Relaxed structures: Pm-3m ZrIr3(110) on P63/mmc Cd(10-10)

3 cells of ZrIr3(110) on 4 of Cd(10-10), with [1-10] along [0001]; the film is strained by +0.8% and −0.5% in the plane and +0.0% along its normal. The learned potential PET-MAD placed the film on the substrate, for up to three pairs of terminations. DFT then relaxed up to 6 Å on each side of the interface, with the rest of the substrate held and the rest of the film rigid, and the same atoms of each slab alone.

The interface (40 Cd, 45 Ir and 15 Zr atoms), relaxed in r2SCAN+rVV10:
100
Lattice="0 5.5486 0 -11.9236 0 0 0 0 38.4" pbc="T T F"
Cd -11.915 4.15 6.595
Cd -8.934 4.15 6.595
Cd -5.953 4.15 6.595
Cd -2.972 4.15 6.595
Cd -10.43 1.382 7.067
Cd -7.449 1.382 7.067
Cd -4.468 1.382 7.067
Cd -1.487 1.382 7.067
Cd -10.433 4.161 9.228
Cd -7.452 4.161 9.228
Cd -4.471 4.161 9.228
Cd -1.49 4.161 9.228
Cd -8.944 1.391 9.882
Cd -5.963 1.391 9.882
Cd -2.982 1.391 9.882
Cd -0.001 1.391 9.882
Cd -8.943 4.162 11.756
Cd -5.962 4.162 11.756
Cd -2.981 4.162 11.756
Cd 0 4.162 11.756
Cd -10.433 1.387 12.616
Cd -7.452 1.387 12.616
Cd -4.471 1.387 12.616
Cd -1.49 1.387 12.616
Cd -7.491 3.948 14.45
Cd -4.502 4.251 14.386
Cd -10.476 3.915 14.473
Cd -1.505 4.078 14.45
Cd -8.932 0.868 15.101
Cd -0.057 0.99 15.122
Cd -5.911 1.456 15.105
Cd -2.998 1.59 15.19
Cd -5.992 4.786 17.013
Cd -3.16 4.759 16.981
Cd -10.407 2.356 17.092
Cd -7.616 2.14 17.361
Cd -1.278 2.115 17.578
Cd -4.573 2.056 17.824
Cd -0.439 4.898 17.81
Cd -8.774 4.924 17.88
Ir -2.692 0.649 19.45
Ir -6.579 0.66 19.447
Ir -10.633 0.762 19.438
Ir -6.581 3.571 19.443
Ir -2.691 3.568 19.445
Ir -10.622 3.581 19.479
Zr -8.58 2.133 20.722
Ir -8.63 4.908 20.747
Zr -4.639 2.116 20.817
Zr -0.718 2.128 20.766
Ir -4.644 4.893 20.756
Ir -0.669 4.903 20.758
Ir -2.653 0.746 22.181
Ir -10.605 0.756 22.164
Ir -6.648 0.75 22.174
Ir -10.606 3.499 22.178
Ir -6.645 3.503 22.175
Ir -2.655 3.504 22.182
Ir -8.624 2.13 23.538
Ir -0.67 2.128 23.549
Zr -8.628 4.903 23.548
Zr -4.652 4.902 23.536
Zr -0.665 4.902 23.547
Ir -4.65 2.129 23.564
Ir -10.61 0.74 24.941
Ir -6.635 0.74 24.941
Ir -2.661 0.74 24.941
Ir -10.61 3.514 24.941
Ir -6.635 3.514 24.941
Ir -2.661 3.514 24.941
Zr -8.623 2.127 26.335
Zr -4.648 2.127 26.335
Zr -0.674 2.127 26.335
Ir -8.623 4.901 26.335
Ir -4.648 4.901 26.335
Ir -0.674 4.901 26.335
Ir -10.61 0.747 27.726
Ir -6.635 0.747 27.726
Ir -2.661 0.747 27.726
Ir -10.61 3.504 27.724
Ir -6.635 3.504 27.724
Ir -2.661 3.504 27.724
Zr -8.623 4.901 29.086
Zr -4.648 4.901 29.086
Zr -0.674 4.901 29.086
Ir -8.622 2.125 29.152
Ir -4.648 2.125 29.152
Ir -0.673 2.125 29.152
Ir -10.61 0.739 30.561
Ir -6.636 0.739 30.561
Ir -2.661 0.739 30.561
Ir -10.61 3.508 30.565
Ir -6.635 3.508 30.565
Ir -2.661 3.508 30.565
Ir -8.622 4.896 31.742
Ir -4.647 4.896 31.742
Ir -0.673 4.896 31.742
Zr -8.621 2.127 31.825
Zr -4.646 2.127 31.825
Zr -0.671 2.127 31.825

The strained slab of Pm-3m ZrIr3(110) alone (45 Ir and 15 Zr atoms), relaxed in r2SCAN+rVV10:
60
Lattice="0 5.5486 0 -11.9236 0 0 0 0 25.6" pbc="T T F"
Ir -10.63 0.749 6.649
Ir -6.655 0.749 6.649
Ir -2.681 0.749 6.649
Ir -10.631 3.516 6.648
Ir -6.656 3.517 6.648
Ir -2.682 3.517 6.648
Zr -8.643 2.133 7.893
Zr -4.668 2.133 7.893
Zr -0.694 2.133 7.893
Ir -8.643 4.907 7.877
Ir -4.669 4.907 7.877
Ir -0.694 4.907 7.877
Ir -10.63 0.753 9.29
Ir -6.656 0.753 9.29
Ir -2.681 0.753 9.29
Ir -10.63 3.512 9.29
Ir -6.655 3.512 9.291
Ir -2.681 3.513 9.291
Ir -8.643 2.132 10.678
Ir -4.669 2.132 10.678
Ir -0.694 2.132 10.678
Zr -8.643 4.907 10.683
Zr -4.668 4.907 10.683
Zr -0.694 4.907 10.683
Ir -10.63 0.745 12.063
Ir -6.656 0.745 12.063
Ir -2.681 0.745 12.063
Ir -10.63 3.519 12.063
Ir -6.656 3.519 12.063
Ir -2.681 3.519 12.063
Zr -8.643 2.132 13.458
Zr -4.669 2.132 13.458
Zr -0.694 2.132 13.458
Ir -8.643 4.906 13.458
Ir -4.669 4.906 13.458
Ir -0.694 4.906 13.458
Ir -10.63 0.753 14.849
Ir -6.656 0.753 14.849
Ir -2.681 0.753 14.849
Ir -10.63 3.509 14.847
Ir -6.656 3.509 14.847
Ir -2.681 3.509 14.847
Zr -8.643 4.906 16.209
Zr -4.669 4.906 16.209
Zr -0.694 4.906 16.209
Ir -8.643 2.131 16.275
Ir -4.668 2.131 16.275
Ir -0.694 2.131 16.275
Ir -10.631 0.745 17.684
Ir -6.656 0.745 17.684
Ir -2.682 0.745 17.684
Ir -10.63 3.513 17.688
Ir -6.656 3.513 17.688
Ir -2.681 3.513 17.688
Zr -8.641 2.132 18.947
Zr -4.667 2.132 18.947
Zr -0.692 2.132 18.947
Ir -8.643 4.901 18.864
Ir -4.668 4.901 18.864
Ir -0.693 4.901 18.864

The interface (40 Cd, 45 Ir and 15 Zr atoms), relaxed in r2SCAN+rVV10:
100
Lattice="0 5.5486 0 -11.9236 0 0 0 0 38.4" pbc="T T F"
Cd -11.915 4.15 6.512
Cd -8.934 4.15 6.512
Cd -5.953 4.15 6.512
Cd -2.972 4.15 6.512
Cd -10.43 1.382 6.984
Cd -7.449 1.382 6.984
Cd -4.468 1.382 6.984
Cd -1.487 1.382 6.984
Cd -10.433 4.161 9.145
Cd -7.452 4.161 9.145
Cd -4.471 4.161 9.145
Cd -1.49 4.161 9.145
Cd -8.944 1.391 9.799
Cd -5.963 1.391 9.799
Cd -2.982 1.391 9.799
Cd -0.001 1.391 9.799
Cd -8.943 4.162 11.673
Cd -5.962 4.162 11.673
Cd -2.981 4.162 11.673
Cd 0 4.162 11.673
Cd -10.433 1.387 12.533
Cd -7.452 1.387 12.533
Cd -4.471 1.387 12.533
Cd -1.49 1.387 12.533
Cd -10.402 4.287 14.267
Cd -1.522 4.285 14.266
Cd -7.468 3.827 14.39
Cd -4.457 3.826 14.391
Cd -5.962 0.724 14.953
Cd -9.207 1.339 15.04
Cd -2.716 1.336 15.04
Cd 0 2.427 15.863
Cd 0 5.187 16.925
Cd -7.328 2.171 17.044
Cd -4.596 2.169 17.045
Cd -8.97 4.718 17.095
Cd -2.952 4.717 17.096
Cd -5.962 5.052 17.838
Cd -9.995 1.801 17.957
Cd -1.929 1.801 17.957
Ir -7.937 0.674 19.505
Ir -3.988 0.673 19.505
Ir -0.001 0.708 19.58
Zr -0.001 3.55 19.608
Zr -7.945 3.458 19.692
Zr -3.979 3.457 19.692
Ir -5.962 2.032 20.88
Ir -9.946 2.073 20.869
Ir -1.979 2.073 20.869
Ir -9.937 4.887 20.882
Ir -5.962 4.864 20.883
Ir -1.988 4.887 20.882
Zr -7.956 0.691 22.324
Zr -3.968 0.691 22.324
Zr 0 0.686 22.349
Ir -7.948 3.462 22.314
Ir -3.976 3.462 22.314
Ir 0 3.462 22.273
Ir -9.939 2.077 23.692
Ir -5.962 2.074 23.695
Ir -1.986 2.077 23.693
Ir -9.935 4.849 23.695
Ir -1.99 4.849 23.695
Ir -5.962 4.852 23.694
Ir -7.95 0.689 25.083
Ir -3.975 0.689 25.083
Ir -0.001 0.689 25.083
Zr -7.95 3.464 25.083
Zr -3.975 3.464 25.083
Zr -0.001 3.464 25.083
Ir -9.937 2.076 26.478
Ir -5.962 2.076 26.478
Ir -1.988 2.076 26.478
Ir -9.937 4.851 26.478
Ir -5.962 4.851 26.478
Ir -1.988 4.851 26.478
Zr -7.951 0.692 27.869
Zr -3.976 0.692 27.869
Zr -0.002 0.692 27.869
Ir -11.922 3.465 27.859
Ir -7.948 3.465 27.859
Ir -3.973 3.465 27.859
Ir -9.938 2.089 29.249
Ir -5.963 2.089 29.249
Ir -1.989 2.089 29.249
Ir -9.936 4.839 29.25
Ir -5.961 4.839 29.25
Ir -1.987 4.839 29.25
Ir -11.92 0.692 30.679
Ir -7.946 0.692 30.679
Ir -3.971 0.692 30.679
Zr -11.922 3.469 30.668
Zr -7.948 3.469 30.668
Zr -3.973 3.469 30.668
Ir -9.933 2.059 31.887
Ir -5.958 2.059 31.887
Ir -1.984 2.059 31.887
Ir -9.936 4.876 31.886
Ir -5.962 4.876 31.886
Ir -1.987 4.876 31.886

The strained slab of Pm-3m ZrIr3(110) alone (45 Ir and 15 Zr atoms), relaxed in r2SCAN+rVV10:
60
Lattice="0 5.5486 0 -11.9236 0 0 0 0 25.6" pbc="T T F"
Ir -7.951 0.701 6.746
Ir -3.977 0.701 6.746
Ir -0.002 0.701 6.746
Zr -7.951 3.474 6.668
Zr -3.976 3.476 6.668
Zr -0.002 3.475 6.668
Ir -9.938 2.082 7.904
Ir -5.964 2.082 7.904
Ir -1.989 2.082 7.904
Ir -9.938 4.867 7.905
Ir -5.964 4.867 7.904
Ir -1.989 4.867 7.905
Ir -7.951 3.474 9.322
Ir -3.977 3.474 9.322
Ir -0.002 3.474 9.322
Zr -7.951 0.701 9.405
Zr -3.977 0.7 9.405
Zr -0.002 0.7 9.405
Ir -9.938 2.094 10.761
Ir -5.964 2.094 10.761
Ir -1.989 2.094 10.761
Ir -9.938 4.855 10.761
Ir -5.964 4.855 10.761
Ir -1.989 4.855 10.761
Ir -7.951 0.701 12.144
Ir -3.977 0.701 12.144
Ir -0.002 0.701 12.144
Zr -7.951 3.475 12.144
Zr -3.977 3.475 12.144
Zr -0.002 3.475 12.144
Ir -9.938 2.088 13.539
Ir -5.964 2.088 13.539
Ir -1.989 2.088 13.539
Ir -9.938 4.862 13.539
Ir -5.964 4.862 13.539
Ir -1.989 4.862 13.539
Zr -7.952 0.703 14.929
Zr -3.978 0.703 14.929
Zr -0.003 0.703 14.929
Ir -7.949 3.476 14.919
Ir -3.975 3.476 14.919
Ir 0 3.476 14.919
Ir -9.939 2.1 16.31
Ir -5.965 2.1 16.31
Ir -1.99 2.1 16.31
Ir -9.937 4.85 16.311
Ir -5.963 4.85 16.311
Ir -1.988 4.85 16.311
Ir -11.922 0.703 17.74
Ir -7.947 0.703 17.74
Ir -3.973 0.703 17.74
Zr -7.949 3.48 17.729
Zr -3.975 3.48 17.729
Zr 0 3.48 17.729
Ir -9.934 2.07 18.948
Ir -5.96 2.07 18.948
Ir -1.985 2.07 18.948
Ir -9.937 4.887 18.947
Ir -5.963 4.887 18.947
Ir -1.988 4.887 18.947
